Relaxed structures: amorphous Hf77Al15Mg8 oxide

A learned potential made each cell by melting and quenching, and DFT then relaxed it at 0 K.

A cell of the glass, with its volume free (Al6Hf27Mg3O66), relaxed in r2SCAN+rVV10:
102
Lattice="10.6975 0 0 0 10.6975 0 0 0 10.6975" pbc="T T T"
Hf 9.981 3.565 0.145
O 7.111 8.937 0.115
Hf 2.776 9.841 0.221
O 1.401 3.282 0.254
O 0.631 9.878 0.514
O 6.767 0.943 0.554
O 4.47 5.713 0.8
Hf 0.744 6.98 0.8
O 2.776 7.747 0.871
O 4.65 10.437 0.896
O 7.413 6.361 0.968
Hf 6.179 4.675 1.102
O 3.553 2.453 1.517
O 1.745 5.487 1.612
Mg 7.554 9.956 1.672
O 10.505 2.28 1.85
Hf 5.324 1.367 2.04
O 9.101 4.376 2.019
Al 8.679 6.083 2.156
O 9.969 7.304 2.187
O 2.419 10.18 2.19
Hf 0.493 0.232 2.308
Hf 1.883 3.412 2.285
O 6.092 3.183 2.383
Hf 3.527 6.373 2.494
O 9.205 10.557 2.546
O 7.622 8.634 3.135
Al 9.737 3.226 3.175
O 5.458 5.821 3.184
O 6.579 0.377 3.266
O 4.358 8.132 3.285
O 3.19 4.522 3.422
O 1.696 1.695 3.454
O 1.954 7.176 3.637
O 0.451 4.126 3.74
O 8.024 6.24 3.767
O 0.53 9.479 3.772
Al 8.232 0.423 3.926
Hf 2.643 9.119 3.927
Hf 9.476 8.301 4.01
O 8.822 2.088 4.15
Hf 6.213 7.629 4.136
O 3.89 0.216 4.232
Al 2.827 1.583 4.825
Hf 4.945 4.628 4.839
Hf 1.3 5.62 4.852
O 10.262 6.643 4.986
O 4.216 2.673 5.18
O 6.978 4.109 5.174
O 8.855 10.144 5.266
Al 5.21 10.644 5.42
O 3.39 5.865 5.48
O 5.621 8.973 5.595
O 8.154 7.832 5.652
O 6.477 1.182 5.841
Hf 8.217 5.77 5.761
O 6.125 6.353 5.761
O 2.391 9.151 5.919
Hf 7.976 2.605 6.001
O 1.767 3.987 6.107
O 9.475 4.092 6.061
O 1.644 1.409 6.154
O 4.172 0.459 6.826
O 9.419 1.621 7.019
Hf 0.311 2.964 6.98
O 4.926 4.341 6.951
O 1.175 6.15 7.06
Hf 8.618 9.191 7.057
Hf 5.146 2.306 7.151
Mg 5.505 7.602 7.22
Hf 3.089 4.962 7.343
Hf 1.815 8.087 7.428
O 10.408 8.28 7.475
O 7.053 2.972 7.791
O 3.585 7.044 7.793
Hf 2.455 0.689 7.884
O 8.461 6.255 7.916
O 3.297 2.693 8.091
O 6.931 8.761 8.204
O 0.738 1.615 8.554
O 10.544 4.087 8.613
Hf 10.372 6.149 8.611
Al 9.787 1.102 8.652
O 1.759 9.678 8.722
O 9.19 10.227 8.741
O 5.773 1.052 8.781
O 5.721 6.579 9.277
O 3.052 4.947 9.381
O 1.367 7.246 9.487
Mg 10.623 9.167 9.489
O 4.181 8.906 9.612
Hf 7.045 2.412 9.759
Hf 7.542 7.275 9.766
O 3.01 0.939 9.907
O 9.063 1.981 9.933
Hf 3.808 6.802 9.882
Hf 5.783 10.086 9.897
O 9.548 7.625 9.973
Hf 3.246 2.979 10.186
O 5.301 3.344 10.388
O 7.79 4.071 10.574
O 10.384 5.5 10.635

A cell of the glass, with its volume free (Al4Hf27Mg3O63), relaxed in r2SCAN+rVV10:
97
Lattice="10.5211 0 0 0 10.5211 0 0 0 10.5211" pbc="T T T"
Hf 2.113 1.602 0.004
Hf 8.748 2.044 0.353
O 5.314 7.446 0.435
O 6.915 4.653 0.728
Hf 5.387 1.783 0.764
O 9.79 6.452 0.961
O 3.665 0.767 1.117
O 1.872 3.385 1.051
Hf 0.304 4.751 1.115
O 1.923 6.097 1.079
O 6.221 10.319 1.075
Hf 10.289 9.763 1.301
Al 8.307 7.125 1.529
O 2.856 8.502 1.471
O 1.327 0.544 1.635
O 9.559 3.3 1.597
O 8.918 0.661 2.002
O 7.094 2.254 2.027
O 4.818 3.401 1.972
O 8.578 8.742 2.097
Hf 3.102 4.258 2.4
Hf 6.633 4.247 2.683
O 7.757 6.045 2.739
Hf 2.854 10.187 2.687
Hf 7.034 9.872 2.814
O 0.69 8.867 2.871
Hf 1.772 7.153 2.963
O 3.466 6.075 3.111
O 0.78 5.136 3.167
Al 8.495 1.961 3.263
O 6.289 8.181 3.409
O 4.875 0.189 3.492
O 2.728 3.053 3.913
O 8.191 3.652 3.864
O 3.123 8.57 3.987
O 5.745 5.505 4.11
Mg 4.614 7.274 4.192
O 7.51 0.739 4.279
O 10.042 2.035 4.256
O 5.541 3.011 4.61
Hf 10.035 4.195 4.61
Hf 7.378 6.782 4.598
O 1.876 0.285 4.701
O 9.356 6.094 4.881
Hf 5.574 1.125 5.064
O 1.423 7.225 5.176
O 8.47 8.455 5.333
Al 2.125 9.046 5.405
Hf 10.308 0.568 5.639
Hf 2.394 2.415 5.715
Hf 5.296 4.524 5.926
O 3.947 6.147 5.885
O 5.937 7.896 5.908
O 1.141 4.124 5.979
Hf 10.143 7.458 6.149
O 7.077 5.503 6.195
O 3.899 1.156 6.337
O 0.56 9.312 6.315
O 9.192 3.867 6.472
Mg 2.08 5.803 6.517
O 6.253 0.119 6.738
O 3.342 8.891 6.705
O 0.728 1.776 6.803
O 3.589 3.708 6.843
O 8.85 0.31 7.009
Hf 7.408 8.974 7
O 6.577 3.044 7.175
Al 7.769 4.385 7.346
Hf 4.543 7.326 7.408
O 0.186 6.079 7.539
O 9.113 8.096 7.84
Hf 0.081 3.685 7.946
Hf 3.771 10.445 7.995
Hf 7.274 1.368 8.138
O 5.285 5.297 8.117
O 6.316 7.82 8.343
O 2.882 6.294 8.483
O 9.012 2.584 8.744
O 8.019 5.428 8.742
Mg 9.805 9.926 8.756
O 1.801 3.172 8.877
Hf 3.564 4.222 8.886
O 2.193 0.363 8.961
O 7.724 9.991 9.039
O 5.347 0.379 9.143
O 4.066 8.65 9.137
Hf 9.571 6.726 9.373
O 10.447 4.819 9.667
O 4.055 2.571 9.911
Hf 6.302 5.878 9.909
O 6.932 2.082 9.993
Hf 6.07 9.111 9.969
O 10.386 8.589 10.13
O 10.223 0.783 10.242
O 7.711 7.4 10.407
O 4.224 5.284 10.518
Hf 3.339 7.164 10.519

A cell of the glass, with its volume free (Al6Hf27Mg2O65), relaxed in r2SCAN+rVV10:
100
Lattice="10.5966 0 0 0 10.5966 0 0 0 10.5966" pbc="T T T"
Hf 8.544 3.844 0.027
Hf 4.574 7.04 0.032
O 9.71 7.745 0.045
O 2.624 7.382 0.198
Hf 5.143 0.394 0.255
O 2.91 0.524 0.331
O 9.297 0.118 0.624
O 5.076 5.113 0.753
O 7.165 7.707 0.797
O 4.695 9.109 0.806
O 0.029 4.747 0.905
Mg 2.647 9.259 1.052
O 7.98 5.216 1.447
O 6.964 10.27 1.404
Hf 2.889 2.13 1.646
Hf 9.053 6.843 1.649
O 8.252 2.685 1.78
O 0.946 1.351 1.861
O 2.744 4.174 2.004
O 4.627 1.049 2.178
O 4.798 7.131 2.199
Hf 6.168 8.584 2.384
Hf 8.606 0.838 2.451
O 0.279 6.999 2.636
Hf 0.999 5.049 2.731
Hf 4.521 5.17 2.687
O 5.77 3.435 2.758
O 2.078 9.541 2.906
O 8.15 7.998 3.06
Hf 7.646 4.164 3.21
O 9.97 9.985 3.25
Al 5.511 1.85 3.444
O 9.653 4.683 3.524
O 2.606 6.378 3.5
O 6.945 0.817 3.726
O 2.624 1.9 3.713
O 9.813 1.852 3.832
O 6.408 5.745 3.812
Hf 0.952 0.694 3.874
Hf 1.448 8.063 4.007
Al 9.055 8.893 4.251
O 6.011 8.717 4.414
O 4.035 4.382 4.5
O 1.349 4.282 4.616
O 7.841 3.423 5.046
O 5.01 1.895 5.13
O 10.224 7.908 5.074
Hf 9.901 3.443 5.246
Al 2.888 5.638 5.155
O 1.513 9.831 5.371
Hf 2.953 2.911 5.506
Hf 6.202 6.788 5.475
O 8.372 9.929 5.473
Hf 6.264 10.549 5.578
O 0.917 1.981 5.654
O 1.727 6.85 5.862
O 4.256 6.817 5.902
O 8.05 7.145 6.181
Mg 6.15 3.187 6.343
Al 0.037 6.668 6.303
O 9.791 5.144 6.46
O 4.473 9.82 6.496
O 2.979 4.721 6.692
O 6.556 5.195 6.843
O 3.035 1.428 6.868
O 6.885 1.365 6.982
Hf 2.596 10.053 7.022
O 9.474 2.267 7.135
O 6.677 9.21 7.083
Hf 8.662 8.826 7.183
Al 0.576 1.864 7.389
Hf 3.283 6.51 7.714
O 10.228 7.534 7.797
Hf 8.182 5.877 7.931
O 4.731 3.045 8.032
O 1.516 3.17 8.031
O 2.232 8.364 8.073
Al 5.342 9.488 8.196
O 1.261 0.59 8.427
Hf 8.175 1.417 8.457
O 9.096 10.216 8.62
O 7.857 7.741 8.771
O 4.776 7.903 8.754
O 4.207 0.131 8.887
Hf 3.212 1.943 8.871
O 1.574 5.903 8.87
O 9.552 4.844 9.092
O 4.22 5.53 9.147
O 6.575 10.294 9.443
O 7.177 5.048 9.521
Hf 0.922 7.758 9.544
Hf 5.46 4.01 9.636
Hf 0.795 4.224 9.568
O 9.873 2.353 9.801
O 7.149 2.551 9.773
Hf 8.094 9.211 10.341
O 1.877 2.682 10.423
Hf 0.573 0.793 10.534
O 1.018 9.467 10.514
O 4.483 2.434 10.571

A cell of the glass, with its volume free (Al6Hf27Mg3O66), relaxed in r2SCAN+rVV10:
102
Lattice="10.5539 0 0 0 10.5539 0 0 0 10.5539" pbc="T T T"
Mg 4.476 9.804 0.09
Hf 6.753 1.331 0.168
O 6.957 3.252 0.233
Al 0.999 7.524 0.202
O 8.511 0.247 0.25
O 5.041 6.374 0.411
O 2.547 6.994 0.836
Hf 5.578 4.527 1.093
O 10.437 6.519 1.123
O 0.472 8.943 1.147
Hf 2.453 2.911 1.177
O 8.263 8.162 1.236
O 5.731 8.715 1.317
Hf 10.221 0.19 1.431
Hf 9.499 4.831 1.525
O 7.37 5.604 1.49
O 3.347 9.609 1.729
O 1.324 1.222 2.027
Hf 4.023 7.672 2.001
O 6.726 0.78 2.139
O 0.71 3.873 2.072
O 3.672 4.323 2.074
O 3.852 1.772 2.367
Al 10.027 7.757 2.377
Hf 7.331 9.312 2.663
O 6.102 3.859 3.017
O 9.495 1.217 3.148
O 8.684 3.621 3.095
O 9.401 9.317 3.072
Hf 2.731 0.245 3.202
O 5.001 6.379 3.26
O 9.061 6.405 3.26
Hf 0.155 2.801 3.63
Hf 7.133 5.642 3.612
Hf 7.313 1.986 3.753
Hf 4.202 3.219 3.788
O 0.778 7.319 3.756
O 6.875 7.782 3.841
O 3.604 8.543 4.024
O 2.103 2.485 4.08
O 1.144 10.071 4.338
O 7.635 10.492 4.403
O 5.543 2.041 4.62
Hf 9.622 10.41 4.942
O 0.07 4.388 4.986
Hf 10.002 6.34 5.108
Hf 5.171 7.474 5.092
O 3.332 0.711 5.173
Hf 1.866 8.245 5.239
O 8.214 5.198 5.35
O 10.528 1.867 5.545
O 3.403 3.843 5.543
O 5.76 5.536 5.586
O 7.93 2.266 5.719
O 10.117 8.541 5.697
O 3.506 6.91 6.11
Hf 2.167 2.165 6.194
Al 4.476 0.269 6.366
Hf 9.361 3.527 6.43
O 1.055 6.696 6.376
O 6.943 7.857 6.4
O 4.827 9.096 6.581
O 6.098 0.654 6.745
O 8.854 10.192 7.042
Hf 4.094 4.802 7.14
O 9.202 6.465 7.146
O 2.197 9.116 7.138
Al 6.725 2.274 7.186
Hf 7.195 5.954 7.189
O 7.552 3.939 7.501
Hf 6.818 9.479 7.548
O 3.514 0.989 7.657
O 0.965 1.38 7.721
O 5.199 3.108 7.736
O 0.322 4.414 7.69
Hf 9.841 8.288 7.756
O 2.684 3.371 7.912
Al 1.118 5.94 7.948
O 5.268 6.298 7.976
Hf 3.869 7.891 8.035
O 9.408 2.549 8.26
O 2.838 6.025 8.435
O 7.325 1.221 8.714
Hf 1.977 10.511 8.751
Hf 9.307 0.661 8.872
O 8.164 8.575 8.897
Al 4.017 2.33 8.989
O 0.159 9.682 8.96
O 0.513 7.148 9.079
O 5.637 8.721 9.106
Hf 0.766 3.029 9.154
O 7.513 5.923 9.291
Mg 8.115 4.028 9.364
O 3.062 9 9.559
O 4.978 1.004 9.995
O 2.519 1.714 9.953
O 0.102 1.349 10.298
O 4.291 3.674 10.265
Mg 3.234 5.484 10.329
O 9.716 3.988 10.367
O 1.752 4.248 10.366
Hf 6.953 7.455 10.436

A cell of the glass, with its volume free (Al4Hf27Mg3O63), relaxed in r2SCAN+rVV10:
97
Lattice="10.3997 0 0 0 10.3997 0 0 0 10.3997" pbc="T T T"
O 7.192 2.306 0.068
Hf 8.584 8.058 0.191
O 7.38 9.736 0.224
Hf 8.689 3.945 0.391
O 9.969 9.794 0.361
O 9.363 5.958 0.462
O 2.007 8.438 0.464
O 4.565 9.45 0.543
O 9.729 2.13 0.642
Al 3.52 0.317 1.245
O 6.947 4.458 1.331
O 6.738 7.559 1.312
O 1.427 5.588 1.352
O 3.891 6.773 1.738
Hf 6.188 2.628 1.949
Hf 5.706 5.909 1.893
Hf 0.762 9.104 1.891
Hf 6.221 9.56 1.902
O 4.905 1.09 1.972
O 1.719 2.713 1.996
O 9.452 7.972 2.03
O 4.529 4.031 2.247
O 9.499 4.145 2.217
O 7.413 0.878 2.316
O 2.156 0.134 2.353
Hf 10.139 6.147 2.445
Hf 2.569 4.473 2.705
O 1.325 7.758 3.335
O 4.738 9.044 3.266
Mg 3.347 7.566 3.522
O 10.332 10.021 3.594
Hf 1.329 1.496 3.73
O 7.182 3.229 3.686
O 7.434 8.973 3.69
O 8.531 5.89 3.774
O 9.692 2.02 3.888
O 5.93 6.293 3.876
Hf 8.399 0.375 3.99
O 0.584 5.124 3.951
Hf 9.104 3.92 4.165
O 3.092 5.685 4.297
O 3.247 1.287 4.502
O 2.055 3.329 4.556
O 6.275 0.975 4.768
Hf 7.537 7.257 4.823
Hf 4.556 10.292 4.795
Al 6.396 2.676 5.164
O 4.836 3.361 5.241
Mg 4.796 5.285 5.185
Hf 0.914 8.837 5.21
O 3.013 8.967 5.223
O 9.567 7.783 5.375
O 0.891 0.63 5.628
Al 3.28 2.717 5.747
Hf 1.455 5.22 5.783
O 8.315 0.308 6.01
O 10.191 3.777 5.961
O 1.865 7.14 6.246
O 7.469 3.219 6.421
O 4.996 6.715 6.441
O 7.979 5.898 6.639
O 7.301 8.256 6.653
O 5.056 9.679 6.683
O 2.826 4.224 6.89
Hf 3.627 8.044 7.039
O 3.387 1.58 7.093
Hf 9.976 0.715 7.154
O 0.347 9.175 7.2
Al 7.014 9.944 7.156
Hf 9.059 4.275 7.528
Hf 9.266 7.667 7.466
O 5.501 4.481 7.626
O 0.057 5.828 7.583
Hf 6.291 6.357 8.076
O 6.239 0.827 8.183
O 8.702 2.146 8.274
O 8.592 9.829 8.302
Hf 6.556 2.864 8.425
Hf 4.155 0.636 8.526
O 2.964 9.329 8.488
O 5.084 7.915 8.649
Hf 3.814 4.499 8.768
O 0.529 0.983 8.922
O 2.682 6.446 8.892
O 7.872 7.214 8.945
O 7.62 4.548 9.014
O 4.695 2.669 9.25
Mg 1.107 9.364 9.212
O 10.253 4.01 9.35
O 10.347 7.694 9.317
Hf 0.828 5.828 9.682
O 2.232 3.994 9.855
O 5.023 5.754 9.937
Hf 8.648 0.786 9.954
O 2.834 1.061 10.213
Hf 3.824 7.635 10.249
Hf 1.23 2.361 10.352

A cell of the glass, with its volume free (Al6Hf27Mg3O66), relaxed in r2SCAN+rVV10:
102
Lattice="10.8316 0 0 0 10.8316 0 0 0 10.8316" pbc="T T T"
O 8.58 8.098 0.132
O 8.614 3.09 0.292
O 0.149 6.765 0.286
Hf 2.112 3.103 0.526
Mg 5.298 4.997 0.508
Hf 6.281 0.045 0.915
O 3.801 6.22 1.016
Al 7.804 6.738 1.04
Hf 1.628 10.729 0.963
Hf 9.368 9.692 1.377
O 3.905 3.716 1.524
O 8.985 5.573 1.719
Al 8.267 3.913 1.754
O 1.37 4.697 1.821
O 6.51 4.034 1.87
O 1.823 1.767 1.979
O 5.045 0.998 2.2
O 10.667 0.092 2.264
Hf 10.786 6.332 2.269
O 6.757 7.106 2.302
O 1.952 7.274 2.327
O 7.542 9.965 2.286
Hf 3.046 5.373 2.644
O 10.126 8.214 2.582
O 2.545 10.072 2.628
O 4.802 8.938 2.92
Hf 5.295 2.987 2.989
O 8.839 3.097 3.142
Al 3.101 8.404 3.196
Hf 6.78 8.484 3.64
Hf 0.895 1.074 3.717
Hf 4.363 10.729 3.952
O 3.88 4.036 4.11
O 10.737 5.314 4.115
Al 9.919 3.717 4.279
O 3.585 6.655 4.277
O 2.722 1.135 4.543
O 5.302 1.698 4.541
Mg 10.457 8.722 4.55
O 0.383 2.652 4.637
O 8.578 8.168 4.72
O 6.331 3.982 4.754
O 6.135 10.086 4.779
O 2.994 9.18 4.866
O 6.236 7.203 5.144
O 0.455 10.477 5.178
O 0.82 7.411 5.387
Hf 5.131 5.521 5.464
Hf 3.897 2.44 5.832
O 9.23 4.159 5.86
O 7.936 1.335 6.063
Hf 2.719 7.532 6.114
O 4.219 0.235 6.189
Hf 0.104 5.567 6.235
Hf 7.488 3.255 6.277
Hf 7.816 7.466 6.442
Hf 2.199 10.682 6.355
Hf 6.254 0.094 6.606
O 4.063 4.206 6.757
O 6.858 5.408 6.893
O 7.858 9.446 6.873
O 2.313 1.87 6.988
O 4.342 6.649 6.967
O 5.559 2.158 7.142
O 1.928 5.88 7.061
O 9.672 6.78 7.13
Mg 9.172 0.176 7.207
O 2.813 9.066 7.462
O 0.429 3.975 7.792
O 5.681 9.282 7.897
O 0.966 0.005 7.996
O 7.301 0.462 8.441
O 7.627 3.288 8.381
Hf 3.467 5.339 8.417
O 9.89 1.507 8.563
Hf 1.025 2.076 8.583
O 7.678 7.341 8.594
O 9.504 9.367 8.698
Hf 7.285 5.232 8.898
O 4.133 0.48 9.064
Hf 4.918 2.279 9.081
O 0.861 7.973 9.058
Hf 4.083 9.289 9.106
Hf 7.401 9.371 9.101
Al 0.375 9.658 9.096
O 5.29 4.521 9.292
O 3.11 3.204 9.416
Al 0.215 4.687 9.401
O 9.411 5.373 9.374
O 3.693 7.197 9.375
Hf 9.796 7.351 9.386
Hf 8.286 1.846 9.72
O 1.837 5.42 9.749
O 1.838 1.231 10.331
O 0.411 3.249 10.316
O 5.773 9.449 10.49
O 6.178 1.753 10.563
O 6.901 5.87 10.714
O 2.681 9.244 10.742
Hf 2.205 7.198 10.791
O 0.066 9.881 10.818
O 8.172 10.823 10.807
